Relaxed crystal structures

Cu2SiO3 (P212121), relaxed in r2SCAN:
{"group": "P2_12_12_1", "cell": {"a": 4.304, "b": 6.23, "c": 9.691}, "sites": [["Cu", "4a", 0.0215, 0.1082, 0.2676], ["Cu", "4a", 0.099, 0.133, 0.6256], ["Si", "4a", 0.0296, 0.6249, 0.5669], ["O", "4a", 0.1539, 0.9059, 0.9622], ["O", "4a", 0.2054, 0.3328, 0.9474], ["O", "4a", 0.1998, 0.6329, 0.718]]}
